Relaxed structures: CaB2N4H16

One point defect at a time was put into CaB2N4H16: B vacancy; B-on-N antisite; N interstitial. The perfect cell has 69 atoms. Its lattice was held, and the atoms relaxed.

CaB2N4H16 (C2/m), relaxed in rVV10:
{"group": "C2/m", "cell": {"a": 9.826, "b": 8.514, "c": 4.622, "beta": 109.23}, "sites": [["B", "4i", 0.2117, 0.5, 0.9857], ["Ca", "2a", 0, 0, 0], ["H", "4i", 0.0915, 0.5, 0.7947], ["H", "4i", 0.2048, 0.5, 0.2463], ["H", "8j", 0.0475, 0.3199, 0.3162], ["H", "8j", 0.1501, 0.194, 0.5656], ["H", "8j", 0.2238, 0.1186, 0.0506], ["N", "8j", 0.0488, 0.2095, 0.4095]]}

A neutral B-on-N antisite in CaB2N4H16 (C2/m), 69-atom cell, relaxed in rVV10:
69
Lattice="0 8.514 0 6.4523 4.257 -4.3386 -8.2871 0 -4.3961" pbc="T T T"
H -0.196 8.555 -7.712
H -3.036 8.36 -7.59
H -1.726 6.919 -7.363
H -1.917 10.073 -7.251
N -1.94 5.988 -6.969
N -2.014 11.038 -6.897
H 0.961 7.038 -6.806
H -4.002 2.645 -6.679
H -3.89 6.288 -6.689
H 0.922 10.037 -6.691
H -1.15 5.736 -6.36
H -1.219 11.187 -6.264
N -3.089 6.123 -6.07
N 1.697 6.833 -6.117
N -3.203 2.584 -6.038
N 1.562 10.366 -5.956
H 1.507 5.877 -5.784
H -2.982 7.015 -5.555
H -3.304 10.184 -5.565
H 1.116 11.222 -5.606
H -0.015 4.331 -5.415
H -5.025 8.661 -5.39
H -2.132 8.622 -5.282
H 4.21 4.769 -5.233
B 3.618 12.258 -4.936
H -5.364 3.34 -4.576
H -5.433 5.361 -4.562
H -0.588 7.595 -4.551
H -0.544 9.61 -4.619
B -6.096 4.324 -4.47
H 2.548 3.966 -4.431
B -1.252 8.629 -4.434
B -0.503 4.339 -4.288
Ca -3.29 4.421 -4.265
Ca 1.559 8.572 -4.289
B -5.566 8.693 -4.289
H 4.301 11.464 -4.327
H -6.337 1.14 -4.242
H -1.215 3.345 -4.149
H -1.158 5.367 -4.145
H -6.191 7.64 -4.115
B 4.4 8.296 -4.062
H 3.709 9.306 -3.969
H 3.698 7.285 -3.901
H 0.371 4.308 -3.437
H -3.568 6.794 -3.419
H -4.751 8.801 -3.396
H -1.735 8.675 -3.315
H -3.384 1.661 -2.995
H 1.478 5.827 -2.97
H 1.462 2.743 -2.942
H -0.649 1.665 -2.477
N 1.343 1.815 -2.509
N -3.504 2.581 -2.543
N 1.34 6.748 -2.526
H -0.659 6.822 -2.468
B -3.541 6.429 -2.255
H -2.7 5.562 -2.087
H 2.079 1.71 -1.798
N 0.081 1.807 -1.767
H -2.756 2.681 -1.845
N 0.087 6.704 -1.77
H 2.08 6.85 -1.82
H -3.016 7.586 -1.829
H -0.076 2.741 -1.357
H -0.038 5.758 -1.377
H 1.368 4.296 -0.974
H -1.543 4.009 -0.837
Ca -0.035 8.487 -0.027

A neutral N interstitial in CaB2N4H16 (C2/m), 69-atom cell, spin-polarized, relaxed in rVV10:
70
Lattice="0 8.514 0 6.4523 4.257 -4.3386 -8.2871 0 -4.3961" pbc="T T T"
Ca -1.903 4.24 -8.682
H -0.19 8.64 -7.668
H -2.612 9.954 -7.742
H -3.387 8.341 -7.532
H -1.944 7.037 -7.423
N -2.379 10.786 -7.176
N -1.983 6.118 -6.953
H 1.083 6.943 -6.955
H -4.251 2.868 -6.822
H -3.968 5.925 -6.781
H 1.058 10.271 -6.841
H -1.593 10.481 -6.595
H -1.204 6.124 -6.285
N -3.487 2.496 -6.242
N 1.794 6.825 -6.221
N -3.19 6.069 -6.125
N 1.799 10.314 -6.13
H -0.382 3.894 -6.039
H -3.804 10.098 -5.874
H 1.625 5.908 -5.778
H -3.34 6.997 -5.698
H 1.767 11.261 -5.723
H 2.7 4.37 -5.281
H -5.082 8.451 -5.238
N -0.771 3.715 -5.11
H -2.321 8.707 -5.128
H -0.671 2.717 -4.905
H -0.691 7.63 -4.721
H 4.241 11.787 -4.665
H -5.372 5.286 -4.602
H 4.308 5.289 -4.556
H -5.414 3.275 -4.48
B 3.59 4.294 -4.452
H -0.644 9.615 -4.532
Ca -3.148 4.241 -4.415
B -6.092 4.302 -4.427
H 0.144 5.69 -4.361
Ca 1.452 8.524 -4.391
B -1.353 8.61 -4.399
H 3.518 7.433 -4.21
B 4.248 8.415 -4.161
B -5.564 8.534 -4.111
H 3.586 9.452 -4.115
H -6.249 1.041 -4.047
B -0.359 4.653 -4.023
H -6.264 7.539 -3.896
H 3.114 4.266 -3.319
H -4.68 8.578 -3.277
H -1.685 8.51 -3.222
H -3.254 1.538 -2.944
H 1.412 2.756 -2.938
H -0.166 4.207 -2.917
H 1.784 5.959 -2.861
H -3.146 6.865 -2.925
N 1.319 1.796 -2.562
N -3.381 2.501 -2.596
N -3.399 5.937 -2.553
N 1.516 6.884 -2.486
H -0.662 1.554 -2.387
H -0.463 6.61 -2.363
H 2.096 1.672 -1.901
H -2.671 2.649 -1.868
H -2.673 5.702 -1.865
H 2.251 7.166 -1.823
N 0.109 1.748 -1.737
N 0.302 6.718 -1.681
H -0.057 2.686 -1.34
H 0.372 5.802 -1.208
H 1.363 4.247 -0.926
H -1.483 4.188 -0.811
